Relaxed surfaces of CsLi17O36Nb18 (P-3)

Miller indices refer to the conventional cell with roughly a = 5.0 Å, c = 33.4 Å. A slab's termination, or an adsorbate's site, needn't be the most stable one. Unless it was free, the lattice is the bulk crystal's, which may come from another functional.

A (2-1-12) slab (5 Cs, 85 Li, 90 Nb and 180 O atoms), relaxed in PBEsol:
360
Lattice="8.6964 0 0 0 33.7511 0 0 0 31.937" pbc="T T F"
Nb 2.874 24.888 8.292
Nb 5.773 24.883 8.292
Nb 8.672 24.885 8.292
Li 8.588 11.853 8.689
O 1.426 23.47 8.804
O 4.322 23.469 8.805
O 7.223 23.464 8.805
O 1.423 26.072 9.23
O 4.325 26.071 9.23
O 7.222 26.069 9.228
Li 2.867 22.035 9.542
Li 5.76 21.985 9.524
Li 8.663 21.996 9.516
O 4.38 18.258 9.649
O 1.353 18.212 9.677
Nb 0.008 1.348 9.905
Nb 2.907 1.348 9.905
Nb 5.806 1.348 9.905
O 7.307 11.615 9.911
Cs 4.791 15.607 10.029
O 7.203 20.634 10.02
O 1.425 20.748 10.094
O 4.302 20.756 10.118
Li 2.883 27.214 10.352
Li 5.782 27.214 10.351
Li 8.681 27.214 10.351
O 1.458 33.676 10.425
O 4.357 33.676 10.425
O 7.255 33.676 10.425
Nb 0.005 19.297 10.614
Nb 2.871 19.31 10.555
Nb 5.714 19.281 10.628
Nb 1.423 24.496 10.681
Nb 4.325 24.495 10.681
Nb 7.222 24.493 10.68
O 1.458 2.539 10.839
O 4.357 2.539 10.839
O 7.255 2.539 10.839
Li 1.415 16.965 10.981
Li 2.898 32.234 11.141
Li 5.797 32.234 11.141
Li 8.695 32.234 11.141
O 2.872 23.088 11.301
O 5.776 23.078 11.296
O 8.668 23.078 11.295
O 1.439 28.313 11.277
O 4.338 28.313 11.277
O 7.237 28.313 11.277
Nb 0.028 11.496 11.406
Nb 2.93 11.457 11.377
Nb 5.872 11.49 11.359
O 2.875 25.646 11.712
O 5.775 25.644 11.712
O 8.671 25.644 11.712
O 1.443 30.898 11.687
O 4.341 30.898 11.687
O 7.24 30.898 11.687
Li 1.426 21.64 11.88
Li 4.305 21.644 11.887
Li 7.21 21.624 11.869
Li 0.019 3.695 11.967
Li 2.917 3.695 11.966
Li 5.816 3.695 11.966
O 1.46 10.111 12.023
O 4.419 10.123 11.999
O 2.838 17.734 11.983
O 5.754 17.698 12.033
O 8.686 17.727 11.996
O 7.287 10.074 12.065
Nb 2.89 29.492 12.196
Nb 5.789 29.492 12.196
Nb 8.688 29.492 12.196
Nb 1.458 0.969 12.293
Nb 4.357 0.969 12.293
Nb 7.255 0.969 12.293
O 1.517 12.69 12.308
O 4.39 12.678 12.261
O 7.269 12.684 12.342
O 5.764 20.247 12.491
O 2.852 20.253 12.476
O 8.654 20.255 12.487
Li 1.434 26.83 12.681
Li 4.333 26.83 12.681
Li 7.231 26.829 12.681
Li 0.022 8.71 12.755
Li 2.929 8.704 12.775
Li 5.848 8.711 12.754
O 1.474 4.794 12.893
O 4.372 4.794 12.893
O 7.271 4.794 12.894
O 0.008 33.304 12.913
O 2.906 33.304 12.913
O 5.805 33.304 12.912
Nb 1.416 18.818 13.096
Nb 4.287 18.824 13.076
Nb 7.216 18.812 13.071
Li 2.976 13.462 13.213
Cs 8.594 15.005 13.19
Nb 2.874 24.092 13.159
Nb 5.773 24.088 13.158
Nb 8.671 24.088 13.158
O 0.009 2.123 13.321
O 2.908 2.123 13.321
O 5.807 2.123 13.321
O 1.477 7.379 13.304
O 4.376 7.379 13.303
O 7.275 7.375 13.308
Li 5.714 16.564 13.523
Li 1.448 31.871 13.475
Li 4.347 31.871 13.475
Li 7.246 31.871 13.475
O 2.89 27.949 13.664
O 5.788 27.949 13.664
O 8.687 27.949 13.664
Nb 0.026 5.975 13.814
Nb 2.924 5.976 13.813
Nb 5.823 5.976 13.813
O 1.425 22.659 13.764
O 4.321 22.658 13.763
O 7.221 22.657 13.764
Nb 1.484 11.209 13.87
Nb 4.412 11.209 13.856
Nb 7.29 11.203 13.867
O 2.891 30.499 14.071
O 5.79 30.499 14.071
O 8.689 30.499 14.071
O 1.424 25.256 14.183
O 4.325 25.255 14.183
O 7.223 25.254 14.183
Li 1.468 3.319 14.293
Li 4.367 3.319 14.293
Li 7.265 3.319 14.293
Li 2.864 21.244 14.36
Li 5.766 21.23 14.358
Li 8.659 21.238 14.357
O 0.046 9.805 14.529
O 2.946 9.805 14.505
O 5.839 9.801 14.522
O 4.32 17.269 14.524
O 7.165 17.254 14.524
O 1.41 17.259 14.569
Nb 1.441 29.091 14.695
Nb 4.34 29.091 14.695
Nb 7.239 29.091 14.695
Nb 0.008 0.574 14.771
Nb 2.907 0.574 14.771
Nb 5.806 0.574 14.771
O 2.945 12.39 14.807
O 0.029 12.381 14.886
O 5.867 12.373 14.882
O 1.404 19.844 14.957
O 4.312 19.845 14.952
O 7.195 19.836 14.95
Li 1.482 8.383 15.088
Li 4.383 8.382 15.087
Li 7.283 8.383 15.095
Li 2.882 26.386 15.166
Li 5.781 26.386 15.165
Li 8.679 26.386 15.165
O 0.025 4.436 15.281
O 2.923 4.436 15.281
O 5.822 4.436 15.281
O 1.457 32.896 15.38
O 4.356 32.896 15.38
O 7.255 32.896 15.38
Nb 2.866 18.417 15.565
Nb 5.751 18.405 15.589
Nb 8.636 18.409 15.563
Nb 1.424 23.688 15.627
Nb 4.323 23.687 15.627
Nb 7.221 23.687 15.627
O 0.026 6.989 15.687
O 2.925 6.989 15.685
O 5.824 6.988 15.687
O 1.459 1.742 15.795
O 4.357 1.742 15.795
O 7.256 1.742 15.795
Li 7.309 13.113 15.849
Cs 4.348 14.635 15.969
Li 0 31.51 15.969
Li 2.899 31.51 15.969
Li 5.798 31.51 15.969
Li 1.388 16.157 16.088
O 1.44 27.528 16.142
O 4.339 27.528 16.142
O 7.238 27.528 16.142
Nb 1.475 5.582 16.31
Nb 4.373 5.582 16.31
Nb 7.272 5.581 16.31
Nb 2.945 10.865 16.348
O 2.873 22.281 16.25
O 5.772 22.281 16.252
O 8.67 22.281 16.25
Nb 0.06 10.861 16.374
Nb 5.83 10.852 16.372
O 1.442 30.125 16.557
O 4.341 30.125 16.557
O 7.239 30.125 16.557
O 2.875 24.834 16.656
O 5.773 24.833 16.656
O 8.671 24.834 16.656
Li 0.017 2.884 16.772
Li 2.916 2.884 16.772
Li 5.814 2.883 16.771
Li 1.413 20.887 16.842
Li 7.215 20.887 16.849
Li 4.313 20.888 16.85
O 1.502 9.434 16.987
O 4.384 9.424 16.985
O 7.292 9.426 16.98
O 2.829 16.897 17.055
O 5.751 16.879 17.13
O 8.668 16.889 17.051
Nb 1.458 0.179 17.242
Nb 4.357 0.178 17.242
Nb 7.255 0.178 17.242
Nb 2.89 28.695 17.166
Nb 5.789 28.695 17.166
Nb 8.688 28.695 17.166
O 1.532 12.015 17.413
O 4.377 12.001 17.413
O 7.286 12.011 17.368
O 2.857 19.468 17.415
O 5.75 19.464 17.432
O 8.65 19.465 17.408
Li 0.037 8.031 17.58
Li 2.931 8.04 17.579
Li 5.833 8.026 17.577
Li 1.431 25.951 17.644
Li 4.33 25.95 17.644
Li 7.228 25.95 17.644
O 1.474 4.016 17.755
O 4.371 4.015 17.754
O 7.272 4.014 17.754
O 0.008 32.522 17.866
O 2.906 32.522 17.866
O 5.805 32.521 17.866
Nb 1.407 18.067 18.07
Nb 4.285 18.06 18.081
Nb 7.212 18.061 18.067
Nb 2.873 23.294 18.124
Nb 5.772 23.294 18.124
Nb 8.671 23.294 18.123
O 1.475 6.613 18.173
O 4.375 6.611 18.174
O 7.272 6.611 18.173
O 0.009 1.32 18.273
O 2.908 1.32 18.273
O 5.807 1.32 18.273
Li 2.982 12.705 18.414
Li 1.451 31.15 18.462
Li 4.35 31.15 18.462
Li 7.248 31.15 18.462
O 1.421 21.894 18.629
O 4.321 21.89 18.634
O 7.22 21.891 18.633
O 2.89 27.146 18.616
O 5.788 27.146 18.616
O 8.687 27.146 18.616
Cs 0.102 14.264 18.747
Li 5.72 15.808 18.724
Nb 0.026 5.182 18.779
Nb 2.923 5.182 18.779
Nb 5.823 5.177 18.778
Nb 7.28 10.452 18.841
Nb 4.409 10.446 18.861
Nb 1.48 10.458 18.866
O 1.426 24.476 19.043
O 4.324 24.475 19.044
O 7.223 24.476 19.044
O 2.891 29.717 19.025
O 5.79 29.717 19.025
O 8.689 29.717 19.025
Li 2.848 20.559 19.183
Li 5.767 20.566 19.162
Li 8.674 20.559 19.182
Li 1.465 2.44 19.256
Li 4.363 2.439 19.256
Li 7.263 2.439 19.256
O 0.042 9.015 19.45
O 2.932 9.023 19.446
O 5.844 9.017 19.461
O 1.427 16.585 19.595
O 7.18 16.58 19.629
Nb 1.441 28.3 19.644
Nb 4.34 28.3 19.644
Nb 7.239 28.3 19.644
O 4.306 16.592 19.676
Nb 0.008 33.529 19.741
Nb 2.907 33.529 19.741
Nb 5.806 33.529 19.741
O 0.011 11.543 19.941
O 2.943 11.571 19.904
O 4.277 19.146 19.938
O 1.409 19.195 19.872
O 7.237 19.159 19.914
Li 4.391 7.625 20.05
O 5.858 11.536 19.954
Li 2.88 25.575 19.971
Li 5.779 25.575 19.971
Li 8.678 25.575 19.97
Li 1.486 7.646 20.068
Li 7.27 7.63 20.057
O 0.025 3.626 20.225
O 2.922 3.626 20.225
O 5.822 3.623 20.225
O 4.355 32.123 20.25
O 7.254 32.123 20.25
O 1.456 32.123 20.25
Nb 8.668 17.774 20.531
O 0.029 6.192 20.642
O 2.92 6.191 20.641
O 5.824 6.181 20.637
Nb 2.824 17.78 20.578
Nb 5.766 17.813 20.56
O 1.459 0.957 20.66
O 4.358 0.956 20.66
O 7.257 0.956 20.66
Li 0.001 30.787 20.796
Li 2.9 30.787 20.796
Li 5.799 30.787 20.796
Li 7.281 12.305 20.956
O 1.441 26.731 21.098
O 4.34 26.731 21.098
O 7.239 26.731 21.098
Nb 1.474 4.777 21.257
Nb 4.372 4.775 21.256
Nb 7.273 4.774 21.256
Nb 2.982 9.989 21.309
Nb 8.692 9.973 21.323
Nb 5.826 9.96 21.382
O 1.441 29.344 21.512
O 4.34 29.344 21.512
O 7.239 29.344 21.512
Li 0.016 2.055 21.586
Li 2.915 2.056 21.586
Li 5.813 2.055 21.585
O 4.395 8.514 21.819
O 7.272 8.522 21.843
O 1.494 8.635 21.917
Cs 3.905 13.663 21.908
O 1.39 17.654 22.026
Nb 2.89 27.922 22.032
Nb 5.789 27.922 22.032
Nb 8.688 27.922 22.032
O 4.316 11.011 22.288
O 7.343 11.057 22.26
Li 5.829 7.235 22.395
Li 0.033 7.274 22.421
Li 2.937 7.284 22.413
O 1.474 3.2 22.709
O 4.371 3.198 22.707
O 7.273 3.198 22.707
O 1.473 5.806 23.132
O 4.375 5.801 23.132
O 7.271 5.799 23.133
Li 0.109 17.416 23.248
Nb 0.025 4.385 23.645
Nb 2.923 4.386 23.645
Nb 5.822 4.381 23.645

A (11-21) slab (5 Cs, 85 Li, 90 Nb and 180 O atoms), relaxed in PBEsol with the first 195 atoms held:
360
Lattice="8.6964 0 0 -4.3482 33.4698 0 0 0 31.7034" pbc="T T F"
Li 1.449 10.917 12.57
Li 4.348 10.918 12.57
Li 7.247 10.924 12.569
O 0.004 22.276 12.552
O 2.895 22.276 12.552
O 5.797 22.276 12.559
O 0.019 19.666 12.733
O 2.874 19.667 12.743
Nb -1.449 31.383 12.709
Nb 1.449 31.383 12.709
Nb 4.348 31.383 12.709
O 5.804 19.669 12.775
Li 1.449 5.742 12.959
Li 4.348 5.742 12.959
Li 7.247 5.742 12.959
O -1.449 27.517 12.999
O 1.449 27.517 12.999
O 4.348 27.517 12.999
Nb 0.011 13.572 13.214
Nb 2.897 13.571 13.197
Nb 5.787 13.572 13.217
O -1.449 24.896 13.196
O 1.449 24.896 13.197
O 4.348 24.896 13.196
Li 1.449 0.565 13.348
Li 4.348 0.565 13.348
Li 7.247 0.565 13.348
O 0 9.704 13.5
O 2.899 9.703 13.5
O 5.797 9.704 13.5
Nb -1.439 21.027 13.48
Nb 1.451 21.029 13.5
Nb 4.337 21.027 13.482
O 0 7.083 13.697
O 2.899 7.083 13.697
O 5.798 7.083 13.697
Li -2.899 28.857 13.738
Li 0 28.857 13.738
Li 2.899 28.857 13.738
O -1.455 14.93 13.921
Nb 0 3.216 13.988
Nb 2.899 3.216 13.988
Nb 5.798 3.216 13.988
O 1.474 14.933 13.953
O 4.33 14.933 13.964
O -1.449 12.323 14.138
O 1.453 12.324 14.145
O 4.344 12.324 14.144
Li -2.899 23.676 14.128
Li 0 23.682 14.127
Li 2.899 23.683 14.127
O -1.449 32.819 14.279
O 1.449 32.819 14.279
O 4.348 32.819 14.279
Nb 1.449 8.456 14.433
Nb 4.348 8.456 14.433
Nb 7.247 8.456 14.433
Li 5.798 18.96 14.482
O -1.449 30.199 14.476
O 1.449 30.199 14.476
O 4.348 30.199 14.476
Cs 0 17.394 14.6
O 1.449 4.589 14.724
O 4.348 4.589 14.724
O 7.247 4.589 14.724
Li 2.899 15.828 14.718
Nb -1.449 26.332 14.767
Nb 1.449 26.332 14.767
Nb 4.348 26.332 14.767
O 1.449 1.969 14.921
O 4.348 1.969 14.921
O 7.247 1.969 14.921
Li 0 11.106 15.073
Li 2.899 11.112 15.073
Li 5.798 11.105 15.073
O -1.453 22.464 15.055
O 1.449 22.465 15.063
O 4.352 22.464 15.056
O -1.474 19.855 15.247
O 4.367 19.855 15.236
Nb -2.899 31.572 15.212
Nb 0 31.572 15.212
Nb 2.899 31.572 15.212
O 1.455 19.858 15.279
Li 0 5.93 15.462
Li 2.899 5.93 15.462
Li 5.798 5.93 15.462
O -2.899 27.705 15.503
O 0 27.705 15.503
O 2.899 27.705 15.503
Nb -1.451 13.759 15.7
Nb 1.439 13.761 15.72
Nb 4.36 13.76 15.718
O -2.899 25.084 15.7
O 0 25.084 15.7
O 2.899 25.084 15.7
Li 0 0.753 15.852
Li 2.899 0.753 15.852
Li 5.798 0.753 15.852
O 1.449 9.892 16.004
O 4.348 9.892 16.004
O 7.247 9.892 16.003
Nb -0.011 21.216 15.986
Nb 2.909 21.216 15.984
Nb 5.799 21.217 16.003
O 1.449 7.271 16.201
O 4.348 7.271 16.201
O 7.247 7.271 16.201
Li -1.449 29.046 16.241
Li 1.449 29.046 16.241
Li 4.348 29.046 16.241
O 2.893 15.118 16.425
Nb 1.449 3.404 16.491
Nb 4.348 3.404 16.491
Nb 7.247 3.404 16.491
O -0.019 15.122 16.467
O 5.822 15.121 16.457
O -0.004 12.512 16.648
O 2.899 12.511 16.641
O 5.801 12.512 16.648
Li -1.449 23.871 16.63
Li 1.449 23.864 16.631
Li 4.348 23.87 16.63
O -2.899 33.008 16.782
O 0 33.008 16.782
O 2.899 33.008 16.782
Nb 0 8.644 16.937
Nb 2.899 8.644 16.936
Nb 5.798 8.644 16.937
Li 1.449 19.148 16.986
O -2.899 30.387 16.979
O 0 30.387 16.979
O 2.899 30.387 16.979
Cs 4.348 17.582 17.103
O 0 4.777 17.227
O 2.899 4.777 17.227
O 5.798 4.777 17.227
Li -1.449 16.016 17.221
Nb -2.899 26.52 17.27
Nb 0 26.52 17.27
Nb 2.899 26.52 17.27
O 0 2.157 17.424
O 2.899 2.157 17.424
O 5.798 2.157 17.424
Li -1.449 11.301 17.576
Li 1.449 11.294 17.576
Li 4.348 11.294 17.576
O -2.899 22.653 17.566
O 0.004 22.652 17.559
O 2.895 22.652 17.559
O 0.019 20.043 17.74
Nb -1.449 31.76 17.715
Nb 1.449 31.76 17.715
Nb 4.348 31.76 17.715
O 2.874 20.044 17.75
O 5.804 20.046 17.782
Li 1.449 6.119 17.966
Li 4.348 6.119 17.966
Li 7.247 6.119 17.966
O -1.449 27.893 18.006
O 1.449 27.893 18.006
O 4.348 27.893 18.006
Nb 0.011 13.949 18.221
Nb 2.897 13.947 18.203
Nb 5.787 13.949 18.223
O -1.449 25.273 18.203
O 1.449 25.273 18.204
O 4.348 25.273 18.203
Li 1.449 0.941 18.355
Li 4.348 0.941 18.355
Li 7.247 0.941 18.355
O 0 10.08 18.507
O 2.899 10.08 18.507
O 5.797 10.08 18.507
Nb -1.439 21.404 18.487
Nb 1.451 21.405 18.507
Nb 4.337 21.404 18.489
O 0 7.46 18.704
O 2.899 7.46 18.704
O 5.798 7.46 18.704
Li -2.899 29.234 18.744
Li 0 29.234 18.744
Li 2.899 29.234 18.744
O -1.455 15.307 18.928
Nb 0 3.593 18.995
Nb 2.899 3.593 18.995
Nb 5.798 3.593 18.995
O 1.474 15.309 18.96
O 4.33 15.31 18.97
O -1.449 12.7 19.144
Li -2.899 24.052 19.134
Li 0 24.058 19.134
Li 2.899 24.059 19.134
O 1.453 12.7 19.152
O 4.344 12.7 19.151
Nb 0 12.976 8.275
Nb 2.888 12.956 8.269
Nb 5.778 12.98 8.279
O -1.468 14.33 8.783
O 1.468 14.402 8.797
O 4.309 14.368 8.808
Cs -0.321 16.761 8.893
Nb 0 2.839 9.091
Nb 2.899 2.839 9.091
Nb 5.798 2.839 9.091
O -1.459 11.784 9.176
O 1.44 11.78 9.2
O 4.344 11.78 9.198
Li 2.912 15.408 9.535
O 1.449 4.217 9.724
O 4.348 4.217 9.724
O 7.247 4.217 9.724
O 1.449 1.574 9.928
O 4.348 1.574 9.928
O 7.247 1.574 9.927
Nb -1.449 25.983 9.86
Nb 1.449 25.983 9.86
Nb 4.348 25.983 9.86
Li 0.001 10.621 10.234
Li 2.897 10.632 10.249
Li 5.796 10.62 10.232
O -2.899 27.351 10.503
O 0 27.351 10.503
O 2.899 27.351 10.503
Li -0.001 5.619 10.601
Li 2.898 5.618 10.599
Li 5.797 5.619 10.601
Nb -1.455 13.312 10.685
Nb 1.433 13.332 10.699
Nb 4.359 13.326 10.7
O -2.899 24.72 10.68
O 0 24.72 10.68
O 2.899 24.72 10.68
Li 0 0.319 11.005
Li 2.899 0.319 11.005
Li 5.797 0.319 11.005
O 1.45 9.491 11.096
O 4.348 9.491 11.096
O 7.247 9.491 11.094
O 1.449 6.892 11.286
O 4.348 6.892 11.286
O 7.247 6.893 11.286
O 2.899 14.683 11.341
O -0.029 14.697 11.392
O 5.825 14.696 11.408
Li -1.45 28.751 11.382
Li 1.449 28.751 11.383
Li 4.348 28.751 11.383
Nb 1.449 3.024 11.494
Nb 4.348 3.024 11.494
Nb 7.247 3.024 11.494
O -0.003 12.121 11.669
O 2.895 12.126 11.658
O 5.797 12.119 11.672
Cs 4.434 17.405 11.792
Li -1.45 23.406 11.765
Li 1.449 23.406 11.765
Li 4.351 23.406 11.763
Nb 0 8.252 11.919
Nb 2.899 8.251 11.919
Nb 5.798 8.252 11.919
Li 1.429 18.95 11.879
O -2.899 32.631 11.875
O 0 32.631 11.875
O 2.899 32.631 11.875
O -2.899 30.028 12.07
O 0 30.028 12.07
O 2.899 30.028 12.07
O 0 4.387 12.23
O 2.899 4.387 12.23
O 5.798 4.387 12.23
Li -1.431 15.647 12.17
Nb -2.899 26.144 12.269
Nb 0 26.144 12.269
Nb 2.899 26.144 12.269
O 0 1.79 12.429
O 2.899 1.79 12.429
O 5.798 1.79 12.429
O -1.449 33.186 19.275
O 1.449 33.186 19.275
O 4.348 33.186 19.275
Nb 1.449 8.831 19.435
Nb 4.348 8.831 19.435
Nb 7.247 8.832 19.435
O -1.449 30.589 19.474
O 1.449 30.589 19.473
O 4.348 30.589 19.473
O 1.449 4.948 19.634
O 4.348 4.948 19.634
O 7.247 4.948 19.634
Li 5.758 19.336 19.586
O 1.449 2.345 19.828
O 4.348 2.345 19.828
O 7.247 2.345 19.828
Li 2.93 16.002 19.807
Nb -1.45 26.722 19.786
Nb 1.449 26.723 19.785
Nb 4.348 26.722 19.786
Li -0.003 11.561 19.941
Li 2.902 11.562 19.943
Li 5.799 11.565 19.946
O -1.447 22.849 20.039
O 4.35 22.856 20.038
Cs -0.192 17.498 20.103
O 1.449 22.846 20.052
Nb -2.899 31.951 20.21
Nb 0 31.951 20.21
Nb 2.899 31.951 20.21
Li 0 6.225 20.322
Li 2.899 6.225 20.322
Li 5.798 6.225 20.322
O -1.473 20.274 20.284
O 4.361 20.298 20.288
O 1.452 20.279 20.363
O -2.899 28.082 20.419
O 0 28.082 20.419
O 2.899 28.082 20.419
O -2.899 25.481 20.612
O 0.001 25.482 20.61
O 2.898 25.483 20.61
Li 0 1.188 20.698
Li 2.898 1.188 20.699
Li 5.797 1.188 20.698
O 1.449 10.258 21.022
O 4.348 10.258 21.021
O 7.247 10.259 21.021
Nb -0.01 21.637 21.003
Nb 2.915 21.645 21.002
Nb 5.799 21.652 21.016
Li -1.45 29.355 21.102
Li 1.449 29.356 21.103
Li 4.348 29.355 21.102
O 1.449 7.625 21.199
O 4.348 7.625 21.199
O 7.247 7.625 21.199
Li -1.445 24.343 21.472
Li 1.45 24.34 21.458
Li 4.344 24.347 21.47
Nb 0 8.994 21.842
Nb 2.899 8.994 21.842
Nb 5.798 8.994 21.842
O -2.899 33.402 21.776
O 0 33.402 21.776
O 2.899 33.402 21.776
O -2.899 30.759 21.979
O 0 30.759 21.979
O 2.899 30.759 21.979
Li 1.503 19.581 22.19
O -2.89 23.168 22.544
O -0.006 23.174 22.521
O 2.911 23.182 22.519
Nb -1.449 32.137 22.612
Nb 1.449 32.137 22.612
Nb 4.348 32.137 22.612
O 0.053 20.584 22.88
O 2.874 20.603 22.889
O 5.801 20.635 22.873
Nb -1.444 21.948 23.414
Nb 1.456 22.009 23.436
Nb 4.357 21.96 23.417
